Relaxed structures from a DFT study of an O vacancy near the interface of amorphous HfO2 on amorphous InGaZnO4

They can include metastable forms and reference structures, such as a clean host or a free molecule. Learned potentials proposed many of the starting structures, and made any amorphous part.

A periodic cell (Ga40Hf80In40O319Zn40, charge +1, net moment 1 μB), relaxed in HSE06:
519
Lattice="11 11 0 -11 11 0 0 0 26.3517" pbc="T T T"
O -4.959 8.443 0.107
O 6.067 8.435 0.13
O -3.125 12.073 0.059
O 7.882 12.076 0.068
In -9.294 9.339 0.233
In 1.725 9.347 0.234
O 4.373 5.756 0.442
O 4.374 16.742 0.431
O -5.836 11.109 0.481
O 5.191 11.106 0.48
Ga 0.892 4.364 0.709
O -7.583 8.299 0.664
O 3.437 8.309 0.671
Ga 0.882 15.35 0.717
In -1.463 2.188 0.871
O -0.577 5.658 0.874
In -1.465 13.172 0.876
O -0.591 16.641 0.913
Zn -5.761 13.045 0.982
Zn 5.229 13.041 0.983
O 0.192 8.018 1.113
O 0.187 19 1.126
O -3.325 9.795 1.51
O 7.687 9.815 1.535
O -3.803 5.477 1.634
Zn -4.025 7.545 1.588
Zn 6.986 7.519 1.613
O -3.796 16.452 1.69
In -6.192 9.586 1.81
In 4.844 9.588 1.818
In -1.284 9.574 1.857
O -10.277 10.319 1.853
O 0.758 10.324 1.859
In -9.118 12.051 1.909
In 1.896 12.063 1.912
In -1.292 20.542 1.887
O 0.797 2.873 1.992
O 1.848 5.398 1.985
O 0.791 13.871 2
O 1.858 16.388 1.974
Zn -3.727 11.607 2.052
Zn 7.277 11.633 2.066
Ga -1.99 5.559 2.183
In 3.638 6.633 2.204
O -7.349 13.157 2.184
O 3.661 13.171 2.205
In 3.624 17.633 2.178
O -2.218 7.475 2.312
O 6.608 13.478 2.344
Ga -1.99 16.534 2.25
Ga 0.648 6.803 2.445
O -4.403 13.429 2.379
Ga 0.639 17.765 2.447
O -2.209 18.48 2.358
O -1.737 3.731 2.563
O -1.757 14.688 2.629
O -1.749 11.915 2.659
O 9.227 11.986 2.719
O -5.664 7.771 2.775
O 5.357 7.774 2.791
O 3.223 10.469 2.834
Zn 6.14 15.278 2.755
Zn 2.95 3.791 2.872
O -7.819 10.449 2.86
Zn 2.946 14.8 2.886
Zn -4.811 15.234 2.874
O 1.982 7.855 3.108
O 1.961 18.835 3.119
O -5.136 10.847 3.381
O 5.883 10.883 3.402
O 4.505 4.897 3.454
O 4.507 15.919 3.461
O -0.531 5.97 3.631
Ga -9.429 9.613 3.562
Ga 1.647 9.644 3.568
Zn -6.725 11.962 3.662
Zn 4.252 11.959 3.711
O -0.529 16.94 3.651
In 0.118 3.901 3.76
Zn -2.843 13.468 3.825
Zn 8.161 13.543 3.766
In 0.105 14.855 3.793
O -0.717 9.319 3.921
O -0.675 20.352 3.974
O -9.795 11.633 4.092
O 1.228 11.62 4.105
O -3.36 5.995 4.506
In -1.901 7.621 4.498
In -1.873 18.62 4.544
O 1.997 3.996 4.569
In -0.804 11.388 4.592
In 10.198 11.451 4.631
O 1.997 15.015 4.579
O -3.32 16.999 4.55
In -5.23 7.185 4.731
In 5.794 7.182 4.746
Ga -4.157 10.375 4.835
Ga 6.864 10.375 4.842
O 3.678 6.838 4.928
O -3.736 8.64 4.975
O 7.284 8.641 4.99
O -4.198 14.268 5.046
O 3.669 17.832 4.963
O -0.953 2.792 5.149
O 6.828 14.194 5.081
O -2.82 11.651 5.242
O -0.792 13.648 5.192
O 8.228 11.578 5.333
O 2.062 9.441 5.427
O -7.225 12.705 5.374
O 3.754 12.708 5.412
In 3.63 4.84 5.525
O -9.018 9.403 5.456
In 3.627 15.828 5.545
Ga -3.771 4.796 5.822
Ga -3.734 15.817 5.895
In -8.87 11.561 6.013
Ga -8.005 8.01 6.144
Ga 2.989 8.014 6.109
In 2.025 11.627 6.092
Zn -5.531 13.149 6.056
Zn 5.454 13.128 6.078
O -5.352 5.595 6.312
O -5.028 11.071 6.318
O 5.982 11.061 6.333
O -5.366 16.61 6.294
O -1.13 7.563 6.464
O -0.032 10.757 6.498
O -1.067 18.549 6.493
O -10.878 11.076 6.607
O -6.245 8.454 6.715
O 4.736 8.456 6.717
Zn 0.387 8.815 6.749
Ga -1.001 3.443 6.838
Zn 0.411 19.825 6.812
Ga -0.371 14.052 6.942
Ga 7.702 11.89 7.136
Ga -3.251 11.95 7.09
O -2.525 4.748 7.247
O 1.792 7.412 7.347
O 0.036 4.818 7.423
O 0.063 15.774 7.412
O -2.67 15.896 7.404
O 1.843 18.437 7.429
O 3.278 4.486 7.537
Ga -6.1 10.118 7.473
Ga 4.868 10.119 7.469
Ga -1.245 6.195 7.617
O 0.998 12.93 7.596
O 3.287 15.51 7.562
Ga -1.245 17.102 7.585
Zn -5.44 6.95 7.731
Zn 5.533 6.946 7.728
O -7.851 10.674 7.689
O 3.136 10.709 7.707
O -4.522 13.214 7.712
O 6.467 13.194 7.748
O -1.83 2.156 7.835
O -1.806 13.16 7.767
Zn 1.746 5.594 8.07
O -2.539 10.569 8.076
O 8.504 10.571 8.134
Zn 1.734 16.602 8.088
In -0.608 11.38 8.435
In 10.385 11.437 8.543
O -3.763 7.213 8.666
O 7.162 7.269 8.699
O 0.587 9.523 8.839
O 0.548 20.504 8.806
In -3.21 14.443 8.928
In -3.286 3.419 8.997
O -5.229 10.374 9.033
O 5.769 10.391 9.015
Zn 1.971 2.16 9.135
Ga 4.174 4.5 9.24
O 4.48 6.406 9.246
Ga -8.656 9.952 9.226
Zn 2.016 13.257 9.162
In -3.433 9.149 9.253
In 7.548 9.166 9.291
Ga 2.367 9.99 9.255
Ga 4.178 15.527 9.257
O 4.515 17.427 9.259
O -0.775 17.653 9.337
O -0.777 6.689 9.356
Zn -5.503 12.37 9.433
Zn 5.459 12.344 9.463
O -7.11 13.643 9.505
O 3.921 13.675 9.552
O -7.386 8.887 9.994
O 3.618 8.886 10.005
O -4.921 15.454 9.98
O 6.088 15.469 9.989
O 2.367 5.374 10.085
Ga -0.109 8.346 10.095
O 2.394 16.385 10.103
Ga -0.128 19.304 10.069
O -8.912 11.419 10.25
O 2.126 11.458 10.275
O -3.839 12.943 10.292
O -0.923 11.895 10.395
O 7.112 12.933 10.358
In 6.299 6.569 10.548
Ga 3.136 7.108 10.532
O 10.04 11.932 10.489
Ga 3.145 18.123 10.54
O -1.992 3.95 10.57
In -4.684 6.578 10.557
O -1.745 9.016 10.608
O -2.011 14.945 10.61
O -1.74 20.005 10.622
Ga -1.391 5.674 10.791
Ga -1.4 16.668 10.789
O 1.34 2.715 10.924
O 1.343 13.746 10.943
O -4.538 8.729 11.048
O 1.383 7.882 11.073
O 6.456 8.752 11.091
Ga -6.096 9.808 11.088
Ga 4.88 9.792 11.136
O 1.376 18.898 11.06
O -6.005 11.637 11.254
O 4.98 11.619 11.291
In 8.265 11.634 11.426
In -2.684 11.658 11.372
In -7.637 12.827 11.543
Ga 1.687 4.376 11.606
O -2.842 6.413 11.615
Zn -10.363 11.599 11.601
Zn 0.626 11.598 11.556
In 3.351 12.829 11.571
Ga 1.69 15.397 11.633
O -2.851 17.417 11.609
Zn -4.236 14.339 11.697
Zn 6.705 14.301 11.765
O -0.017 5.17 11.892
O -6.477 6.716 11.862
O 4.519 6.705 11.851
O -0.016 16.194 11.897
O 3.481 3.898 12.106
O 3.476 14.904 12.144
In -1.165 3.211 12.454
In -1.147 14.226 12.473
In -2.416 8.439 12.552
O 0.265 9.925 12.553
In -2.422 19.424 12.562
O 0.262 20.933 12.578
O -6.753 9.41 12.783
O 4.221 9.376 12.817
Ga 4.439 5.203 12.879
O -3.066 13.159 12.892
O 7.917 13.152 12.927
Ga 4.427 16.222 12.897
Ga 1.043 8.307 12.962
O -2.963 10.489 13.003
Ga 1.038 19.31 12.955
O 8.033 10.471 13.057
O -4.839 15.51 13.137
O 6.151 15.522 13.15
O -0.233 1.566 13.219
O -0.218 12.556 13.188
O -0.62 7.456 13.332
O -8.389 12.002 13.286
O 2.635 12.009 13.327
O -0.622 18.466 13.348
O 1.998 6.689 13.448
O 1.999 17.69 13.44
Zn -5.466 8.275 13.517
Zn 5.534 8.26 13.538
O 1.188 3.907 13.574
O 1.163 14.909 13.588
Zn -3.251 5.78 13.707
Zn -3.261 16.766 13.705
O -3.772 7.62 13.828
O 7.227 7.606 13.844
O -1.611 4.587 13.974
Zn -0.69 10.717 13.969
Zn 10.3 10.715 13.991
O -1.613 15.595 13.985
Hf 0.227 5.702 14.115
Zn -7.738 10.319 14.136
Hf 0.218 16.715 14.127
Zn 3.257 10.316 14.159
Hf 1.439 2.122 14.464
Hf 1.432 13.12 14.471
Hf -3.574 11.96 14.627
O 4.247 5.512 14.701
O 1.834 8.849 14.738
Hf 7.428 11.956 14.668
O 4.243 16.516 14.72
O 1.841 19.852 14.731
O -5.342 13.255 15.081
O 5.659 13.257 15.099
Hf 2.977 7.135 15.265
O -6.288 8.204 15.334
Hf 2.978 18.144 15.265
O 4.71 8.197 15.354
O -2.024 10.884 15.372
O 8.982 10.886 15.41
Hf -5.348 15.232 15.406
Hf 5.653 15.236 15.414
O -10.323 11.313 15.519
O 0.668 11.31 15.512
O -3.659 5.174 15.646
O -4.906 10.826 15.723
O 6.087 10.824 15.743
O -2.558 13.348 15.718
O 8.452 13.352 15.738
O -3.661 16.168 15.654
O 1.646 5.654 15.821
O -8.109 13.616 15.837
O 2.879 13.617 15.849
O 1.636 16.671 15.818
O 0.121 2.793 15.934
O -0.797 6.004 15.892
O 0.105 13.784 15.939
O -0.808 17.003 15.907
O -7.651 10.736 16.041
O 3.341 10.735 16.062
Hf -1.824 4.273 16.19
Hf -1.826 15.266 16.196
Hf -6.474 12.254 16.526
Hf 4.518 12.255 16.539
Hf -0.977 1.165 16.589
Hf -0.997 12.155 16.573
Hf -9.687 9.73 16.718
Hf 1.309 9.729 16.723
Hf -5.159 9.036 16.784
Hf 5.839 9.032 16.8
O -3.486 8.042 16.942
O 7.513 8.04 16.949
O 2.393 7.853 17.134
O -0.2 8.253 17.132
O 2.399 18.858 17.133
O -0.197 19.256 17.133
O -5.615 15.296 17.343
O 5.392 15.299 17.349
Hf 0.589 6.402 17.433
Hf 0.587 17.403 17.438
Hf 1.763 3.352 17.47
Hf 1.758 14.346 17.484
O -0.126 4.337 17.649
O -0.124 15.335 17.652
O -0.518 10.601 17.812
O 10.485 10.601 17.824
O -5.906 7.414 17.924
O 5.094 7.413 17.939
O -2.695 4.632 17.955
O -5.152 12.474 18.039
O 5.849 12.474 18.047
O -2.697 15.626 17.963
Hf -1.957 8.755 18.142
Hf -1.956 19.755 18.145
Hf -4.256 6.115 18.177
Hf -4.255 17.111 18.178
O -1.664 1.976 18.309
O -8.737 10.264 18.347
O -1.66 12.978 18.299
O -7.53 13.284 18.254
O 3.472 13.281 18.26
O 2.252 10.258 18.358
O 2.095 5.148 18.545
O -5.9 9.929 18.515
O 5.096 9.93 18.527
O 2.095 16.148 18.545
O 1.034 1.975 18.641
O -3.039 10.403 18.556
O 7.959 10.398 18.567
O 1.037 12.977 18.663
Hf -7.456 8.505 19.015
Hf 3.542 8.504 19.025
O -2.875 7.194 19.213
Hf -5.79 14.212 19.152
Hf 5.214 14.215 19.157
O -2.875 18.189 19.216
Hf -1.175 3.775 19.304
O -0.41 6.138 19.319
Hf -1.175 14.776 19.308
O -0.413 17.134 19.323
Hf -1.324 11.411 19.642
Hf 9.671 11.41 19.649
O -5.161 5.294 19.716
O 1.673 7.775 19.695
Hf -4.688 11.257 19.742
Hf -8.444 11.845 19.676
Hf 2.559 11.841 19.685
O -5.157 16.287 19.717
O 1.669 18.775 19.688
Hf 6.311 11.256 19.751
O -1.012 8.976 19.969
O -1.015 19.967 19.975
O -4.166 13.503 20.165
O 6.836 13.51 20.172
Hf 1.378 5.771 20.365
O -6.447 12.277 20.365
O 4.557 12.279 20.373
Hf 1.377 16.771 20.367
O -2.362 4.777 20.54
O -8.008 9.926 20.612
O 2.999 9.927 20.618
O -10.476 11.176 20.612
O 0.526 11.177 20.616
O -2.357 15.775 20.555
O 0.42 4.036 20.716
O -6.74 7.601 20.662
O 4.262 7.6 20.671
O 0.423 15.036 20.719
O -1.294 2.196 20.756
O -1.293 13.194 20.753
O -6.826 14.831 20.797
O 4.169 14.833 20.794
Hf -1.738 6.687 20.915
O -2.893 11.173 20.914
O 8.105 11.175 20.924
Hf -1.741 17.691 20.921
Hf 0.802 9.128 21.036
Hf 0.805 20.127 21.033
O -5.012 9.929 21.438
O 5.988 9.929 21.445
O -8.728 13.003 21.375
O 2.276 13.002 21.382
Hf 4.67 5.722 21.6
Hf 4.668 16.725 21.595
Hf -3.484 3.561 21.737
O 0.167 7.037 21.743
Hf -3.495 14.555 21.732
O 0.166 18.035 21.745
Hf 0.384 2.238 21.866
O -3.08 7.838 21.863
Hf 0.387 13.238 21.864
O -3.086 18.839 21.869
O 2.545 5.927 21.979
O 2.542 16.931 21.981
Hf -6.814 9.231 22.247
O -4.49 5.225 22.289
Hf 4.19 9.228 22.254
Hf -6.882 13.333 22.319
Hf 4.124 13.337 22.319
O -4.488 16.223 22.297
Hf -3.099 9.789 22.386
Hf 7.899 9.787 22.395
O 2.086 8.692 22.601
O -0.93 9.568 22.573
O 2.081 19.69 22.6
O -0.935 20.57 22.579
O -6.964 11.229 22.839
O 4.039 11.231 22.845
O -2.044 5.653 22.856
O -4.85 13.428 22.878
O 6.158 13.433 22.884
O -2.041 16.67 22.873
O -5.911 7.401 23.088
O 5.096 7.399 23.096
O -2.3 2.918 23.246
O 4.149 4.292 23.216
O -2.314 13.924 23.248
O 4.149 15.294 23.21
Hf 1.547 6.967 23.438
Hf 1.537 17.966 23.441
O 0.605 0.83 23.457
O 0.398 3.4 23.517
O 0.608 11.83 23.454
O 0.388 14.396 23.52
Hf -3.749 6.743 23.551
Hf -3.753 17.744 23.561
O -2.498 11.131 24.01
O 8.507 11.133 24.02
O -3.751 8.778 24.109
O 7.252 8.779 24.122
Hf -1.299 4.432 24.328
O -7.753 13.11 24.292
O 3.254 13.12 24.293
Hf -1.306 15.427 24.332
Hf -0.606 10.435 24.365
Hf 10.394 10.434 24.371
O -7.042 9.275 24.499
O 3.969 9.279 24.508
O 0.103 6.04 24.578
O -4.89 11.327 24.587
O 6.12 11.325 24.585
Hf -3.703 13.011 24.575
Hf 7.311 13.004 24.57
O 0.099 17.033 24.597
O 2.97 6.362 24.697
O 2.96 17.353 24.694
O -5.109 5.868 24.88
O 0.623 8.657 24.888
Hf -6.886 11.245 24.866
Hf 4.124 11.251 24.866
O -5.107 16.863 24.898
O 0.614 19.646 24.89
Hf 1.201 2.085 24.997
Hf 1.2 13.079 24.999
Hf 4.014 4.387 25.178
O -2.497 6.364 25.25
Hf 4.001 15.375 25.172
Hf -6.419 7.442 25.308
Hf 4.587 7.447 25.328
O -2.507 17.358 25.274
O -2.743 3.607 25.598
O -2.75 14.608 25.606
O -5.43 14.097 25.728
O 5.566 14.097 25.729
Hf -0.832 7.302 25.839
Hf -3.72 10.039 25.776
Hf 7.287 10.043 25.791
O -0.216 0.84 25.92
O -0.246 3.376 25.93
O -1.696 9.264 25.874
O -0.211 11.83 25.918
O -0.256 14.366 25.937
Hf -0.84 18.291 25.854
O -1.695 20.258 25.887
O 2.272 3.712 25.999
O 2.261 14.704 26
O -8.633 11.384 26.123
O 2.38 11.398 26.121
Zn -4.115 4.85 26.193
Zn -4.101 15.865 26.227
